Relaxed structures from a DFT study of these cases:
- tricarbonyl(1,3-cyclohexadiene)ruthenium adsorbed on a full inhibitor layer of 3-hexyne (bound by hexyne → C6H9* + ½ H2; 3.2 per nm²) on bare Ru(0001)
- the reaction Ru(chd)(CO)3 → Ru(chd)(CO)2* + CO* (Ru(chd)(CO)3 = tricarbonyl(1,3-cyclohexadiene)ruthenium) at a full inhibitor layer of 3-hexyne (bound by hexyne → C6H9* + ½ H2; 3.2 per nm²) on bare Ru(0001)
- the reaction Ru(chd)(CO)3 → C9H7O3Ru* + H* (by C-H scission; Ru(chd)(CO)3 = tricarbonyl(1,3-cyclohexadiene)ruthenium) at a full inhibitor layer of 3-hexyne (bound by hexyne → C6H9* + ½ H2; 3.2 per nm²) on bare Ru(0001)
- tricarbonyl(1,3-cyclohexadiene)ruthenium adsorbed on a full inhibitor layer of 3-hexyne (bound by hexyne → C6H9* + ½ H2; 3.2 per nm²), less one molecule per cell, on bare Ru(0001)
- the reaction Ru(chd)(CO)3 → Ru(chd)(CO)2* + CO* (Ru(chd)(CO)3 = tricarbonyl(1,3-cyclohexadiene)ruthenium) at a full inhibitor layer of 3-hexyne (bound by hexyne → C6H9* + ½ H2; 3.2 per nm²), less one molecule per cell, on bare Ru(0001)
- the reaction Ru(chd)(CO)3 → Ru(chd)(CO)3* (between the inhibitors; Ru(chd)(CO)3 = tricarbonyl(1,3-cyclohexadiene)ruthenium) at a full inhibitor layer of 3-hexyne (bound by hexyne → C6H9* + ½ H2; 3.2 per nm²), less one molecule per cell, on bare Ru(0001)
- the reaction Ru(chd)(CO)3 → C9H7O3Ru* + H* (by C-H scission; Ru(chd)(CO)3 = tricarbonyl(1,3-cyclohexadiene)ruthenium) at a full inhibitor layer of 3-hexyne (bound by hexyne → C6H9* + ½ H2; 3.2 per nm²), less one molecule per cell, on bare Ru(0001)

They can include metastable forms and reference structures, such as a clean host or a free molecule. Learned potentials proposed many of the starting structures, and made any amorphous part.

A slab (C30H45Ru100), relaxed in r2SCAN+rVV10 with the first 50 atoms held:
175
Lattice="13.485 0 0 -6.7425 11.6784 0 0 0 25" pbc="T T F"
Ru 0 1.557 6
Ru 2.697 1.557 6
Ru 5.394 1.557 6
Ru 8.091 1.557 6
Ru 10.788 1.557 6
Ru -1.349 3.893 6
Ru 1.348 3.893 6
Ru 4.045 3.893 6
Ru 6.742 3.893 6
Ru 9.439 3.893 6
Ru -2.697 6.229 6
Ru 0 6.229 6
Ru 2.697 6.229 6
Ru 5.394 6.229 6
Ru 8.091 6.229 6
Ru -4.046 8.564 6
Ru -1.349 8.564 6
Ru 1.348 8.564 6
Ru 4.045 8.564 6
Ru 6.742 8.564 6
Ru -5.394 10.9 6
Ru -2.697 10.9 6
Ru 0 10.9 6
Ru 2.697 10.9 6
Ru 5.394 10.9 6
Ru 1.348 0.779 8.126
Ru 4.045 0.779 8.126
Ru 6.742 0.779 8.126
Ru 9.439 0.779 8.126
Ru 12.136 0.779 8.126
Ru 0 3.114 8.126
Ru 2.697 3.114 8.126
Ru 5.394 3.114 8.126
Ru 8.091 3.114 8.126
Ru 10.788 3.114 8.126
Ru -1.349 5.45 8.126
Ru 1.348 5.45 8.126
Ru 4.045 5.45 8.126
Ru 6.742 5.45 8.126
Ru 9.439 5.45 8.126
Ru -2.697 7.786 8.126
Ru 0 7.786 8.126
Ru 2.697 7.786 8.126
Ru 5.394 7.786 8.126
Ru 8.091 7.786 8.126
Ru -4.046 10.121 8.126
Ru -1.349 10.121 8.126
Ru 1.348 10.121 8.126
Ru 4.045 10.121 8.126
Ru 6.742 10.121 8.126
Ru -0.005 1.559 10.224
Ru 2.686 1.561 10.249
Ru 8.087 1.563 10.221
Ru 1.343 3.904 10.206
Ru 4.05 3.881 10.225
Ru 6.745 3.883 10.231
Ru 9.45 3.898 10.23
Ru -2.69 6.222 10.221
Ru 0 6.241 10.244
Ru 2.713 6.216 10.231
Ru -4.052 8.563 10.245
Ru -1.338 8.563 10.229
Ru 1.358 8.573 10.239
Ru 4.043 8.557 10.24
Ru 6.746 8.566 10.238
Ru 2.698 10.9 10.225
Ru 5.394 10.888 10.249
Ru 5.398 1.586 10.261
Ru 10.79 1.559 10.255
Ru -1.345 3.887 10.263
Ru 5.396 6.214 10.277
Ru 8.099 6.245 10.27
Ru -5.385 10.895 10.279
Ru -2.71 10.903 10.269
Ru 0.002 10.909 10.254
Ru 12.037 0.735 12.335
Ru 4.015 0.785 12.307
Ru 9.442 0.777 12.277
Ru 2.699 3.08 12.336
Ru 8.148 3.139 12.326
Ru 1.309 5.436 12.271
Ru 9.491 5.431 12.279
Ru -1.324 5.485 12.286
Ru 6.771 5.459 12.329
Ru 2.652 7.744 12.349
Ru -2.651 7.794 12.344
Ru 0.004 7.762 12.323
Ru 5.459 7.762 12.295
Ru -1.329 10.141 12.264
Ru 6.75 10.081 12.296
Ru 6.794 0.727 12.377
Ru 1.318 0.758 12.362
Ru 10.846 3.099 12.358
Ru 0.016 3.204 12.361
Ru 4.015 5.502 12.376
Ru 8.114 7.714 12.398
Ru 1.323 10.137 12.351
Ru 4.084 10.096 12.397
Ru -4.006 10.182 12.423
Ru 5.422 3.131 12.637
C -0.18 1.625 13.77
C 6.861 2.261 13.886
C -1.354 2.4 13.907
C 4.034 4.05 13.921
C 1.385 8.729 13.921
C 2.704 9.187 13.864
C 3.782 2.688 14.029
C 7.034 3.642 14.002
C -4.089 7.575 14.013
C -3.431 8.8 13.957
C 0.744 0.772 14.458
C 7.037 0.986 14.512
C 3.97 5.332 14.539
H 4.925 7.765 14.541
C 3.877 9.659 14.536
H -2.212 10.47 14.515
H 9.197 1.13 14.594
C -3.168 9.958 14.678
H 7.49 10.295 14.739
H 9.394 5.592 14.797
H 5.894 11.063 14.761
H 1.851 5.276 14.947
H 4.91 5.718 14.922
H 6.178 0.554 15.023
H 1.524 1.261 15.02
H 3.424 0.886 15.088
H 10.558 3.185 15.138
H -0.411 8.829 15.066
H 3.762 10.582 15.106
C 6.934 11.186 15.066
C 8.357 0.73 15.191
H 7.047 5.424 15.206
H -1.794 6.431 15.174
C 9.545 6.615 15.164
H 0.43 7.316 15.204
C 0.59 8.398 15.178
C 4.788 8.647 15.189
C 3.762 1.899 15.308
C 11.599 2.863 15.255
C 7.211 4.347 15.324
C 2.766 5.732 15.348
H 2.64 6.812 15.32
H 1.785 11.344 15.332
H 5.771 9.054 15.411
H -1.325 3.77 15.514
H 8.271 4.241 15.575
H 4.787 1.802 15.673
C -2.596 6.677 15.878
H 8.726 6.797 15.875
H 1.964 2.911 16.032
H 11.211 0.905 16.107
H 4.363 8.266 16.128
C -3.748 10.164 16.054
H 8.42 1.226 16.171
H -4.55 9.452 16.25
H -4.14 11.168 16.223
H 6.966 11.191 16.162
H 5.323 3.94 16.313
H -2.396 7.674 16.276
C 11.705 1.841 16.379
C 2.911 2.527 16.416
H 2.861 5.433 16.4
C 6.389 3.813 16.489
C 1.195 8.851 16.505
H -0.739 1.615 16.61
H 2.203 8.459 16.648
H 1.244 9.936 16.581
H 6.586 2.753 16.659
H -2.567 5.964 16.706
H -2.962 10 16.801
H 3.432 3.36 16.886
H 2.695 1.79 17.194
H 11.229 2.224 17.285
H 0.575 8.487 17.328
H 6.647 4.355 17.402

A slab (C39H53O3Ru101), relaxed in r2SCAN+rVV10 with the first 50 atoms held:
196
Lattice="13.485 0 0 -6.7425 11.6784 0 0 0 30" pbc="T T F"
Ru 0 1.557 6
Ru 2.697 1.557 6
Ru 5.394 1.557 6
Ru 8.091 1.557 6
Ru 10.788 1.557 6
Ru -1.349 3.893 6
Ru 1.348 3.893 6
Ru 4.045 3.893 6
Ru 6.742 3.893 6
Ru 9.439 3.893 6
Ru -2.697 6.229 6
Ru 0 6.229 6
Ru 2.697 6.229 6
Ru 5.394 6.229 6
Ru 8.091 6.229 6
Ru -4.046 8.564 6
Ru -1.349 8.564 6
Ru 1.348 8.564 6
Ru 4.045 8.564 6
Ru 6.742 8.564 6
Ru -5.394 10.9 6
Ru -2.697 10.9 6
Ru 0 10.9 6
Ru 2.697 10.9 6
Ru 5.394 10.9 6
Ru 1.348 0.779 8.126
Ru 4.045 0.779 8.126
Ru 6.742 0.779 8.126
Ru 9.439 0.779 8.126
Ru 12.136 0.779 8.126
Ru 0 3.114 8.126
Ru 2.697 3.114 8.126
Ru 5.394 3.114 8.126
Ru 8.091 3.114 8.126
Ru 10.788 3.114 8.126
Ru -1.349 5.45 8.126
Ru 1.348 5.45 8.126
Ru 4.045 5.45 8.126
Ru 6.742 5.45 8.126
Ru 9.439 5.45 8.126
Ru -2.697 7.786 8.126
Ru 0 7.786 8.126
Ru 2.697 7.786 8.126
Ru 5.394 7.786 8.126
Ru 8.091 7.786 8.126
Ru -4.046 10.121 8.126
Ru -1.349 10.121 8.126
Ru 1.348 10.121 8.126
Ru 4.045 10.121 8.126
Ru 6.742 10.121 8.126
Ru -0.004 1.557 10.225
Ru 2.688 1.56 10.247
Ru 8.085 1.564 10.22
Ru 1.348 3.904 10.201
Ru 4.051 3.88 10.225
Ru 6.745 3.886 10.229
Ru 9.452 3.897 10.223
Ru -2.693 6.222 10.217
Ru -0.001 6.242 10.248
Ru 2.714 6.217 10.227
Ru -4.052 8.563 10.248
Ru -1.337 8.564 10.226
Ru 1.355 8.576 10.237
Ru 4.043 8.558 10.243
Ru 6.745 8.565 10.241
Ru 2.7 10.901 10.226
Ru 5.393 10.888 10.248
Ru 5.397 1.585 10.261
Ru 10.787 1.56 10.255
Ru -1.349 3.887 10.254
Ru 5.395 6.215 10.28
Ru 8.095 6.245 10.267
Ru -5.385 10.894 10.28
Ru -2.709 10.905 10.269
Ru 0.002 10.91 10.251
Ru 12.039 0.736 12.332
Ru 4.017 0.788 12.311
Ru 9.439 0.778 12.283
Ru 2.699 3.085 12.336
Ru 8.141 3.149 12.316
Ru 0.017 3.178 12.341
Ru 1.329 5.423 12.286
Ru 9.491 5.425 12.278
Ru -1.352 5.468 12.306
Ru 6.774 5.459 12.336
Ru -2.667 7.803 12.332
Ru 2.661 7.752 12.345
Ru 5.457 7.76 12.3
Ru -1.327 10.139 12.263
Ru 1.323 10.136 12.344
Ru 6.75 10.083 12.296
Ru 6.794 0.733 12.368
Ru 1.323 0.757 12.359
Ru 10.857 3.106 12.355
Ru 4.006 5.501 12.372
Ru 8.116 7.715 12.397
Ru 0.01 7.786 12.358
Ru 4.088 10.095 12.394
Ru -4.002 10.182 12.421
Ru 5.42 3.131 12.624
H -0.044 6.207 13.367
C -0.178 1.605 13.769
C 6.905 2.288 13.871
C -1.337 2.4 13.908
C 4.023 4.039 13.916
C 1.388 8.769 13.944
C 2.721 9.176 13.869
C 3.796 2.672 14.024
C 7.009 3.677 13.988
C -4.094 7.583 14.018
C -3.43 8.803 13.964
H 9.292 1.103 14.447
C 0.754 0.759 14.453
C 7.109 1.014 14.489
C 3.955 5.322 14.534
H 4.958 7.753 14.513
C 3.897 9.646 14.535
H -2.192 10.464 14.509
C -3.148 9.955 14.685
H 5.934 11.01 14.701
H 9.411 5.589 14.785
H -5.932 10.285 14.753
H 4.897 5.708 14.914
H 6.281 0.583 15.047
H 1.527 1.254 15.02
H 1.842 5.254 14.975
C 6.958 11.161 15.047
C 8.459 0.764 15.103
H 3.45 0.86 15.069
H -0.389 8.89 15.116
H 3.788 10.56 15.12
H 10.574 3.134 15.181
H 6.999 5.465 15.182
H -1.795 6.469 15.22
C 9.54 6.614 15.161
C 0.615 8.467 15.222
C 4.813 8.628 15.171
C 3.79 1.871 15.295
C 11.632 2.861 15.263
C 7.169 4.389 15.307
H 2.629 6.793 15.344
H 0.46 7.386 15.28
H 1.867 11.387 15.315
C 2.76 5.713 15.361
H 5.792 9.038 15.407
H -1.328 3.797 15.491
H 8.225 4.29 15.574
H 4.816 1.768 15.652
C -2.619 6.691 15.906
H 8.706 6.773 15.858
H 8.593 1.326 16.037
H 1.996 2.871 16.057
H 4.385 8.234 16.102
C -3.713 10.175 16.064
H 6.937 11.176 16.144
H 11.349 0.902 16.154
H -4.128 11.17 16.217
H 5.276 3.949 16.271
H -2.447 7.684 16.324
H -4.493 9.446 16.287
C 11.827 1.856 16.39
C 2.949 2.483 16.421
H 2.878 5.408 16.408
C 6.341 3.849 16.465
C 1.244 8.954 16.523
H -0.599 1.664 16.567
H 1.298 10.039 16.568
H 6.565 2.798 16.652
H -2.602 5.965 16.722
H 2.252 8.563 16.665
H -2.907 10.056 16.797
H 3.475 3.308 16.9
H 2.747 1.732 17.189
H 11.39 2.232 17.314
H 6.579 4.403 17.374
H 0.632 8.625 17.367
O 6.055 0.136 17.54
O 9.202 3.65 17.905
O 3.641 10.795 18.015
C 6.908 0.471 18.251
C 8.951 2.658 18.448
C 2.864 11.51 18.48
Ru 8.366 1.045 19.27
H 6.2 2.445 20.584
C 7.202 2.131 20.858
H 8.127 4.074 20.987
H 6.577 0.03 21.171
C 7.382 0.752 21.192
C 8.715 0.359 21.44
C 8.02 3.172 21.599
H 2.21 10.994 21.604
C 9.695 1.366 21.814
H 10.704 1.026 22.019
C 9.37 2.666 21.983
H 10.111 3.373 22.336
H 7.473 3.5 22.5

A slab (C39H53O3Ru101), relaxed in r2SCAN+rVV10 with the first 50 atoms held:
196
Lattice="13.485 0 0 -6.7425 11.6784 0 0 0 30" pbc="T T F"
Ru 0 1.557 6
Ru 2.697 1.557 6
Ru 5.394 1.557 6
Ru 8.091 1.557 6
Ru 10.788 1.557 6
Ru -1.349 3.893 6
Ru 1.348 3.893 6
Ru 4.045 3.893 6
Ru 6.742 3.893 6
Ru 9.439 3.893 6
Ru -2.697 6.229 6
Ru 0 6.229 6
Ru 2.697 6.229 6
Ru 5.394 6.229 6
Ru 8.091 6.229 6
Ru -4.046 8.564 6
Ru -1.349 8.564 6
Ru 1.348 8.564 6
Ru 4.045 8.564 6
Ru 6.742 8.564 6
Ru -5.394 10.9 6
Ru -2.697 10.9 6
Ru 0 10.9 6
Ru 2.697 10.9 6
Ru 5.394 10.9 6
Ru 1.348 0.779 8.126
Ru 4.045 0.779 8.126
Ru 6.742 0.779 8.126
Ru 9.439 0.779 8.126
Ru 12.136 0.779 8.126
Ru 0 3.114 8.126
Ru 2.697 3.114 8.126
Ru 5.394 3.114 8.126
Ru 8.091 3.114 8.126
Ru 10.788 3.114 8.126
Ru -1.349 5.45 8.126
Ru 1.348 5.45 8.126
Ru 4.045 5.45 8.126
Ru 6.742 5.45 8.126
Ru 9.439 5.45 8.126
Ru -2.697 7.786 8.126
Ru 0 7.786 8.126
Ru 2.697 7.786 8.126
Ru 5.394 7.786 8.126
Ru 8.091 7.786 8.126
Ru -4.046 10.121 8.126
Ru -1.349 10.121 8.126
Ru 1.348 10.121 8.126
Ru 4.045 10.121 8.126
Ru 6.742 10.121 8.126
Ru 2.686 1.543 10.242
Ru -0.002 1.559 10.223
Ru 8.088 1.57 10.225
Ru 1.341 3.901 10.221
Ru 4.055 3.878 10.229
Ru 6.749 3.886 10.225
Ru 9.455 3.902 10.22
Ru -2.691 6.224 10.235
Ru -0.006 6.245 10.249
Ru 2.718 6.216 10.224
Ru -4.052 8.564 10.247
Ru -1.344 8.561 10.241
Ru 1.355 8.573 10.232
Ru 4.042 8.555 10.238
Ru 6.74 8.566 10.23
Ru 2.698 10.899 10.225
Ru 5.393 10.888 10.238
Ru 5.396 1.584 10.274
Ru 10.786 1.56 10.258
Ru -1.35 3.887 10.252
Ru 5.399 6.216 10.27
Ru 8.095 6.242 10.267
Ru -5.386 10.896 10.28
Ru -2.711 10.903 10.265
Ru -0.002 10.907 10.25
Ru 12.054 0.739 12.325
Ru 4.025 0.826 12.34
Ru 9.444 0.766 12.28
Ru 2.656 3.088 12.331
Ru 0.014 3.207 12.346
Ru 8.156 3.161 12.349
Ru 1.322 5.444 12.269
Ru 9.475 5.417 12.284
Ru -1.327 5.464 12.307
Ru 6.761 5.454 12.333
Ru 2.649 7.745 12.339
Ru 0.024 7.783 12.339
Ru 5.451 7.755 12.294
Ru 1.322 10.13 12.339
Ru 6.741 10.08 12.285
Ru -1.339 10.167 12.269
Ru 6.799 0.723 12.375
Ru 1.316 0.753 12.375
Ru 10.839 3.093 12.363
Ru 4.013 5.489 12.363
Ru 8.1 7.737 12.376
Ru -2.688 7.81 12.406
Ru 4.092 10.09 12.379
Ru -4.015 10.192 12.433
Ru 5.425 3.115 12.558
H -1.341 7.018 13.389
C -0.118 1.668 13.741
C 3.865 3.945 13.828
C 7.032 2.288 13.867
C 12.115 2.335 13.885
C 1.393 8.757 13.945
C 2.724 9.171 13.856
C 3.917 2.544 13.974
C 6.893 3.673 13.985
C -4.207 7.648 14.042
C -3.504 8.845 13.997
H 9.374 0.947 14.433
C 0.769 0.844 14.499
C 7.18 1.001 14.482
C 3.73 5.214 14.486
H 4.915 7.703 14.512
C 3.913 9.631 14.506
H -2.233 10.473 14.538
H 1.555 5.221 14.576
C -3.205 9.997 14.709
H 9.245 5.662 14.827
H 7.376 10.396 14.921
H 5.839 11.261 14.938
H 1.596 1.331 15.002
H 4.599 5.58 15.024
H 6.345 0.625 15.07
C 8.516 0.627 15.065
C 2.43 5.604 15.134
C 4.824 8.608 15.141
H 3.822 10.548 15.082
H -1.113 4.719 15.185
H 6.894 5.468 15.163
H 2.351 6.686 15.187
C 9.309 6.693 15.204
C 0.626 8.527 15.244
H -0.273 9.152 15.196
H 1.843 11.231 15.206
C 6.893 11.339 15.205
H 3.701 0.855 15.259
C 4.013 1.895 15.333
C 11.667 2.683 15.291
H 10.605 2.938 15.299
C 6.825 4.386 15.312
H 0.251 7.499 15.251
H 5.823 9.001 15.32
H 5.071 1.871 15.608
H -2.044 6.732 15.561
H 5.829 4.201 15.728
C -1 3.847 15.837
H 8.385 6.843 15.779
H 11.79 1.8 15.933
H 0.063 3.597 15.86
H 8.865 3.888 15.891
H 8.702 1.115 16.031
C -2.971 6.826 16.128
H 4.421 8.266 16.104
C -3.793 10.264 16.071
H 2.237 2.854 16.167
H 2.335 5.206 16.153
H -4.194 11.27 16.192
C 7.863 3.909 16.322
H -4.592 9.556 16.297
H -6.522 11.421 16.297
C 3.26 2.605 16.455
C 1.379 8.803 16.543
H -2.96 7.794 16.63
H 1.731 9.831 16.612
H 7.63 2.9 16.666
H 3.757 3.535 16.734
H 2.248 8.155 16.657
H -1.325 4.115 16.843
H -3.007 10.142 16.827
H -2.991 6.046 16.892
H 7.885 4.564 17.194
H 3.217 1.965 17.34
H 0.383 1.856 17.353
H 0.715 8.618 17.391
O 4.069 10.846 17.502
C 4.612 11.586 18.206
C 0.354 1.922 18.435
O 10.235 3.508 18.578
H 0.193 4.062 18.607
H 1.83 3.473 18.716
H -5.921 11.455 18.682
C 10.904 2.655 18.971
C 0.795 3.248 19.024
C 0.617 0.725 19.165
Ru 11.975 1.153 19.451
C 0.691 3.255 20.512
C 0.451 0.806 20.564
C 10.853 0.453 20.825
H 0.75 4.202 21.036
C 0.441 2.114 21.195
H -6.197 11.601 21.181
O 10.187 0.041 21.665
H 0.292 2.146 22.268

A slab (C30H45Ru100), relaxed in r2SCAN+rVV10 with the first 50 atoms held:
175
Lattice="13.485 0 0 -6.7425 11.6784 0 0 0 25" pbc="T T F"
Ru 0 1.557 6
Ru 2.697 1.557 6
Ru 5.394 1.557 6
Ru 8.091 1.557 6
Ru 10.788 1.557 6
Ru -1.349 3.893 6
Ru 1.348 3.893 6
Ru 4.045 3.893 6
Ru 6.742 3.893 6
Ru 9.439 3.893 6
Ru -2.697 6.229 6
Ru 0 6.229 6
Ru 2.697 6.229 6
Ru 5.394 6.229 6
Ru 8.091 6.229 6
Ru -4.046 8.564 6
Ru -1.349 8.564 6
Ru 1.348 8.564 6
Ru 4.045 8.564 6
Ru 6.742 8.564 6
Ru -5.394 10.9 6
Ru -2.697 10.9 6
Ru 0 10.9 6
Ru 2.697 10.9 6
Ru 5.394 10.9 6
Ru 1.348 0.779 8.126
Ru 4.045 0.779 8.126
Ru 6.742 0.779 8.126
Ru 9.439 0.779 8.126
Ru 12.136 0.779 8.126
Ru 0 3.114 8.126
Ru 2.697 3.114 8.126
Ru 5.394 3.114 8.126
Ru 8.091 3.114 8.126
Ru 10.788 3.114 8.126
Ru -1.349 5.45 8.126
Ru 1.348 5.45 8.126
Ru 4.045 5.45 8.126
Ru 6.742 5.45 8.126
Ru 9.439 5.45 8.126
Ru -2.697 7.786 8.126
Ru 0 7.786 8.126
Ru 2.697 7.786 8.126
Ru 5.394 7.786 8.126
Ru 8.091 7.786 8.126
Ru -4.046 10.121 8.126
Ru -1.349 10.121 8.126
Ru 1.348 10.121 8.126
Ru 4.045 10.121 8.126
Ru 6.742 10.121 8.126
Ru 2.686 1.544 10.242
Ru -0.002 1.56 10.223
Ru 8.089 1.572 10.225
Ru 1.339 3.902 10.226
Ru 4.053 3.879 10.229
Ru 6.75 3.885 10.226
Ru 9.455 3.901 10.222
Ru -2.692 6.223 10.225
Ru -0.005 6.245 10.249
Ru 2.716 6.218 10.226
Ru -4.053 8.563 10.248
Ru -1.339 8.566 10.234
Ru 1.354 8.573 10.237
Ru 4.041 8.556 10.239
Ru 6.741 8.566 10.228
Ru 2.7 10.899 10.224
Ru 5.393 10.887 10.238
Ru 5.395 1.585 10.274
Ru 10.788 1.56 10.259
Ru -1.35 3.89 10.26
Ru 5.397 6.216 10.27
Ru 8.094 6.243 10.271
Ru -5.385 10.894 10.279
Ru -2.712 10.904 10.267
Ru -0.002 10.909 10.252
Ru 12.056 0.74 12.324
Ru 4.023 0.822 12.338
Ru 9.444 0.766 12.279
Ru 2.658 3.086 12.332
Ru 6.755 5.45 12.336
Ru 9.484 5.43 12.283
Ru -1.336 5.486 12.292
Ru 1.308 5.452 12.273
Ru 2.65 7.747 12.346
Ru -0.005 7.771 12.33
Ru 5.454 7.756 12.293
Ru 1.324 10.135 12.336
Ru 6.746 10.075 12.286
Ru -1.34 10.16 12.267
Ru 1.316 0.748 12.372
Ru 6.796 0.728 12.373
Ru 10.842 3.09 12.369
Ru 0.012 3.214 12.36
Ru 8.159 3.163 12.351
Ru 4.009 5.49 12.365
Ru 8.106 7.73 12.385
Ru -2.648 7.801 12.353
Ru 4.094 10.094 12.39
Ru -4.017 10.177 12.432
Ru 5.418 3.114 12.564
C -0.113 1.67 13.749
C 3.866 3.945 13.835
C 7.016 2.296 13.865
C 12.119 2.328 13.893
C 1.388 8.772 13.928
C 2.728 9.16 13.862
C 3.907 2.545 13.982
C 6.896 3.685 13.984
C -4.142 7.557 14.012
C -3.457 8.767 13.964
H 9.338 0.949 14.448
C 0.78 0.837 14.491
C 7.151 1.008 14.482
C 3.727 5.217 14.487
H 4.952 7.718 14.501
C 3.91 9.627 14.521
H -2.236 10.43 14.522
H 1.558 5.174 14.611
C -3.202 9.934 14.676
H 9.176 5.588 14.83
H 5.854 11.257 14.946
H 1.614 1.322 14.983
H 4.598 5.593 15.015
H 7.393 10.403 14.964
H 6.307 0.636 15.06
C 8.479 0.621 15.073
C 2.428 5.599 15.144
H 3.805 10.539 15.111
H 10.66 3.163 15.228
H 6.945 5.47 15.184
H -1.947 6.294 15.211
C 9.408 6.603 15.175
H 2.321 6.679 15.155
H 0.183 7.51 15.178
C 0.584 8.529 15.199
C 4.825 8.604 15.151
H -0.299 9.177 15.15
H 1.801 11.221 15.193
C 6.905 11.349 15.223
H 3.669 0.853 15.266
C 3.985 1.894 15.343
C 11.607 2.621 15.292
C 6.828 4.39 15.318
H 5.813 9.01 15.364
H 5.04 1.865 15.63
H -0.608 4.34 15.613
H 5.818 4.241 15.713
H 11.388 1.661 15.779
H 8.829 3.79 15.929
C -2.74 6.592 15.904
H 8.599 6.867 15.872
H 8.656 1.095 16.048
C -3.785 10.151 16.049
H 2.208 2.876 16.146
C -0.877 3.413 16.125
H 4.405 8.218 16.092
H 2.361 5.237 16.178
H -4.605 9.458 16.239
H -4.153 11.162 16.217
H 0.036 2.837 16.281
C 7.823 3.86 16.346
H -2.487 7.582 16.292
H -6.514 11.464 16.312
C 3.22 2.611 16.454
C 1.317 8.763 16.519
H 2.183 8.109 16.626
H 1.667 9.792 16.613
H 7.532 2.863 16.68
H 3.725 3.535 16.74
H -2.758 5.888 16.739
H -3.007 9.964 16.8
H -1.296 3.664 17.102
H 7.858 4.515 17.219
H 3.156 1.974 17.339
H 0.641 8.561 17.353
